Relaxed surfaces of KBa2VO5 (I4/mcm)

Miller indices refer to the conventional cell with roughly a = 7.4 Å, c = 11.4 Å. A slab's termination, or an adsorbate's site, needn't be the most stable one. Unless it was free, the lattice is the bulk crystal's, which may come from another functional.

A (100) slab (12 Ba, 6 K, 30 O and 6 V atoms), relaxed in r2SCAN:
54
Lattice="7.3986 0 0 0 11.5724 0 0 0 25.9745" pbc="T T F"
Ba 2.12 0 8.084
Ba 5.278 5.786 8.084
O 4.991 2.331 8.249
O 2.407 3.456 8.249
O 2.407 8.117 8.249
O 4.991 9.242 8.249
V 3.699 2.893 9.18
V 3.699 8.679 9.18
O 0.332 0 9.402
K 0 2.893 9.449
O 7.066 5.786 9.402
K 0 8.679 9.449
O 3.12 1.554 10.122
O 4.279 4.232 10.122
O 4.279 7.34 10.122
O 3.12 10.018 10.122
Ba 5.333 0 10.347
Ba 2.066 5.786 10.347
Ba 1.62 0 11.786
Ba 5.778 5.786 11.786
O 6.433 1.873 12.008
O 0.965 3.914 12.008
O 0.965 7.659 12.008
O 6.433 9.7 12.008
O 3.699 0 12.987
V 0 2.893 12.987
K 3.699 2.893 12.987
O 3.699 5.786 12.987
V 0 8.679 12.987
K 3.699 8.679 12.987
O 0.965 1.873 13.966
O 6.433 3.914 13.966
O 6.433 7.659 13.966
O 0.965 9.7 13.966
Ba 5.778 0 14.189
Ba 1.62 5.786 14.189
Ba 2.066 0 15.627
Ba 5.333 5.786 15.627
O 4.279 1.554 15.853
O 3.12 4.232 15.853
O 3.12 7.34 15.853
O 4.279 10.018 15.853
K 0 2.893 16.526
K 0 8.679 16.526
O 7.066 0 16.572
O 0.332 5.786 16.572
V 3.699 2.893 16.795
V 3.699 8.679 16.795
O 2.407 2.331 17.726
O 4.991 3.456 17.726
O 4.991 8.117 17.726
O 2.407 9.242 17.726
Ba 5.278 0 17.891
Ba 2.12 5.786 17.891

A (100) slab (12 Ba, 6 K, 30 O and 6 V atoms), relaxed in r2SCAN:
54
Lattice="7.3986 0 0 0 11.5724 0 0 0 27.8212" pbc="T T F"
Ba 6.165 0 8.332
Ba 1.234 5.786 8.332
O 4.872 2.006 9.192
O 2.527 3.78 9.192
O 2.527 7.792 9.192
O 4.872 9.567 9.192
V 3.699 2.893 10.101
V 3.699 8.679 10.101
O 7.227 0 10.287
O 0.172 5.786 10.287
K 0 2.893 10.489
K 0 8.679 10.489
O 2.882 1.801 11.128
O 4.517 3.985 11.128
O 4.517 7.587 11.128
O 2.882 9.772 11.128
Ba 4.906 0 11.689
Ba 2.492 5.786 11.689
Ba 1.373 0 12.368
Ba 6.026 5.786 12.368
O 6.447 1.853 12.943
O 0.951 3.934 12.943
O 0.951 7.639 12.943
O 6.447 9.72 12.943
O 3.699 0 13.911
V 0 2.893 13.911
K 3.699 2.893 13.911
O 3.699 5.786 13.911
V 0 8.679 13.911
K 3.699 8.679 13.911
O 0.951 1.853 14.878
O 6.447 3.934 14.878
O 6.447 7.639 14.878
O 0.951 9.72 14.878
Ba 6.026 0 15.453
Ba 1.373 5.786 15.453
Ba 2.492 0 16.132
Ba 4.906 5.786 16.132
O 4.517 1.801 16.693
O 2.882 3.985 16.693
O 2.882 7.587 16.693
O 4.517 9.772 16.693
K 0 2.893 17.332
K 0 8.679 17.332
O 0.172 0 17.534
O 7.227 5.786 17.534
V 3.699 2.893 17.72
V 3.699 8.679 17.72
O 2.527 2.006 18.63
O 4.872 3.78 18.63
O 4.872 7.792 18.63
O 2.527 9.567 18.63
Ba 1.234 0 19.489
Ba 6.165 5.786 19.489

A (112) slab (12 Ba, 6 K, 30 O and 6 V atoms), relaxed in r2SCAN:
54
Lattice="7.8006 0 0 0 10.4632 0 0 0 27.4418" pbc="T T F"
K 1.651 0.11 8.337
O 0.707 2.673 8.295
Ba 6.127 4.602 8.263
O 7.209 6.667 9.028
O 2.017 7.979 9.239
Ba 4.789 8.343 9.325
O 7.373 9.328 9.47
O 4.398 5.048 9.725
O 3.937 0.075 9.825
V 0.387 7.876 9.765
V 0.388 2.667 9.947
O 6.482 2.799 10.173
Ba 3.862 2.499 10.401
O 1.079 1.302 10.717
O 1.163 3.982 10.731
Ba 2.658 5.893 11.544
O 0.508 7.639 11.471
K 6.477 0.142 11.772
K 6.505 5.238 11.875
Ba 2.395 9.806 11.904
O 4.879 7.891 11.951
O 3.955 1.274 12.999
O 3.893 3.969 13.061
Ba 1.227 2.79 13.297
O 6.352 2.654 13.51
O 0.783 0 13.721
O 0.783 5.232 13.721
V 4.699 7.843 13.665
V 4.668 2.62 13.776
O 3.016 7.809 13.931
Ba 0.34 7.673 14.145
O 5.474 6.494 14.381
O 5.412 9.189 14.443
Ba 6.973 0.657 15.538
O 4.488 2.572 15.491
K 2.862 5.225 15.566
K 2.89 10.321 15.669
Ba 6.709 4.57 15.898
O 1.059 2.825 15.971
O 0.403 6.481 16.711
O 0.488 9.161 16.725
Ba 5.505 7.964 17.041
O 2.885 7.664 17.269
V 1.179 7.797 17.495
O 5.43 10.389 17.617
V 1.18 2.587 17.677
O 4.969 5.416 17.717
O 1.995 1.135 17.972
Ba 4.578 2.12 18.116
O 7.351 2.484 18.202
O 2.158 3.796 18.414
O 0.859 7.791 19.146
K 7.716 10.354 19.105
Ba 3.24 5.861 19.179

A (101) slab (16 Ba, 8 K, 40 O and 8 V atoms), relaxed in r2SCAN with the first 30 atoms held:
72
Lattice="7.8006 0 0 -0.7833 13.0274 0 0 0 28.267" pbc="T T F"
Ba 4.73 4.279 12.186
Ba 0.438 10.793 12.186
O 2.076 4.167 12.337
O 5.585 10.681 12.337
K 6.438 0.734 12.575
V 0.392 3.991 12.575
K 2.146 7.248 12.575
V 3.9 10.505 12.575
O 7.413 5.495 12.813
O 3.121 12.008 12.813
Ba 2.538 1.258 12.964
Ba 6.046 7.772 12.964
O 0.266 2.975 13.945
O 3.775 9.488 13.945
O 4.292 6.092 14.134
O 0 12.605 14.134
O 4.809 2.695 14.322
O 0.517 9.209 14.322
Ba 2.538 4.411 15.303
Ba 6.046 10.925 15.303
O 5.463 0.175 15.454
O 1.171 6.689 15.454
V 4.684 1.679 15.692
K 6.438 4.936 15.692
V 0.392 8.193 15.692
K 2.146 11.45 15.692
O 2.999 1.503 15.93
O 6.508 8.016 15.93
Ba 0.345 1.39 16.081
Ba 3.854 7.904 16.081
O 3.527 10.793 8.34
O 4.558 7.494 8.433
O 0.707 1.232 8.51
Ba 2.094 9.138 8.663
Ba 6.023 2.413 9.149
O 4.799 4.76 9.147
O 0.314 11.413 9.134
K 5.719 9.902 9.34
O 2.292 6.191 9.467
V 4.027 6.284 9.457
V -0.342 12.946 9.549
K 2.201 3.184 9.652
Ba -0.346 6.325 9.883
Ba 3.068 12.481 9.877
O 5.768 12.9 9.855
O 4.303 1.983 10.829
O 1.258 0.284 11.031
O 4.636 6.682 11.026
O -0.115 8.313 10.962
O 7.464 3.354 11.152
O 3.089 9.812 11.243
O 1.203 8.885 17.024
O 5.412 2.316 17.115
O 3.818 5.385 17.236
O -0.344 12.015 17.241
O 4.407 10.385 17.305
O 0.773 3.687 17.438
O 6.324 5.797 18.412
Ba 1.223 6.216 18.39
Ba 4.638 12.372 18.384
K 2.874 2.486 18.615
V 4.634 5.751 18.718
V 0.265 12.413 18.81
O 2 12.507 18.8
K 6.374 8.795 18.927
O 0.276 0.909 19.12
Ba 6.853 3.257 19.118
O 3.978 7.285 19.133
Ba 2.198 9.56 19.604
O 4.368 4.438 19.757
O -0.266 11.203 19.834
O 0.765 7.905 19.927

A (111) slab (20 Ba, 10 K, 50 O and 10 V atoms), relaxed in r2SCAN with the first 40 atoms held:
90
Lattice="10.4632 0 0 -5.2316 12.7 0 0 0 29.3112" pbc="T T F"
O 0 5.272 12.272
O 5.232 5.272 12.272
Ba 0.653 11.622 12.272
Ba 4.579 11.622 12.272
O 2.616 3.072 12.667
O 2.616 9.388 12.743
Ba 7.847 5.003 12.867
O 1.266 0.601 13.031
O 3.965 0.601 13.031
V 2.616 1.559 13.464
V 7.847 1.559 13.464
K 0 7.909 13.464
K 5.232 7.909 13.464
O 6.498 2.516 13.897
O 9.197 2.516 13.897
Ba -2.616 10.814 14.061
O 2.616 6.429 14.185
O 7.847 0.045 14.261
Ba 0.653 4.195 14.656
Ba 4.579 4.195 14.656
O 0 10.545 14.656
O 5.232 10.545 14.656
O 2.616 1.96 15.126
O -2.616 8.345 15.051
Ba 2.616 10.276 15.251
O -1.266 5.874 15.414
O 6.498 5.874 15.414
K 0 0.481 15.847
K 5.232 0.481 15.847
V -2.616 6.831 15.847
V 2.616 6.831 15.847
O 1.266 7.789 16.28
O 3.965 7.789 16.28
Ba 7.847 3.386 16.444
O 2.616 5.318 16.644
O -2.616 11.702 16.568
O 0 3.117 17.039
O 5.232 3.117 17.039
Ba -0.653 9.467 17.039
Ba 5.884 9.467 17.039
O 7.567 2.542 8.169
O 7.694 5.462 8.239
V 8.161 3.949 8.891
O -0.602 3.963 9.091
K 0.171 10.146 9.085
Ba 8.248 0.283 9.183
O -2.33 9.352 9.403
Ba 5.912 6.259 9.981
Ba -0.597 6.355 10.038
O -0.008 0.152 10.09
Ba -2.78 12.244 10.059
O -0.292 12.467 10.087
O 2.645 10.432 10.225
O 7.488 4.114 10.499
O 1.352 7.949 10.66
O 4.062 7.958 10.847
K 5.436 2.332 11.102
V 2.69 8.946 11.084
V -2.517 9.082 11.053
K -0.034 2.559 11.284
O -2.704 7.363 11.397
O -3.772 10.082 11.653
O 7.848 1.153 11.801
Ba 2.658 5.63 11.768
O -1.112 9.655 11.797
Ba 2.574 2.76 17.543
O -2.616 7.237 17.51
O 1.112 11.435 17.514
O 3.772 11.008 17.658
O 7.935 1.027 17.914
K 5.266 5.831 18.027
K -0.204 6.058 18.209
V -2.69 12.144 18.227
V 2.517 12.007 18.258
O 1.17 0.432 18.464
O 3.88 0.44 18.651
O 8.207 4.275 18.812
O -2.645 10.657 19.086
O 5.239 8.238 19.222
O 0.292 8.622 19.224
Ba 5.828 2.035 19.273
Ba -0.68 2.131 19.33
Ba 2.78 8.846 19.252
O 2.33 11.738 19.908
Ba -3.016 8.107 20.128
O 5.834 4.427 20.22
K -0.171 10.943 20.227
V 7.534 4.441 20.421
O 8.001 2.928 21.073
O -2.336 5.847 21.143
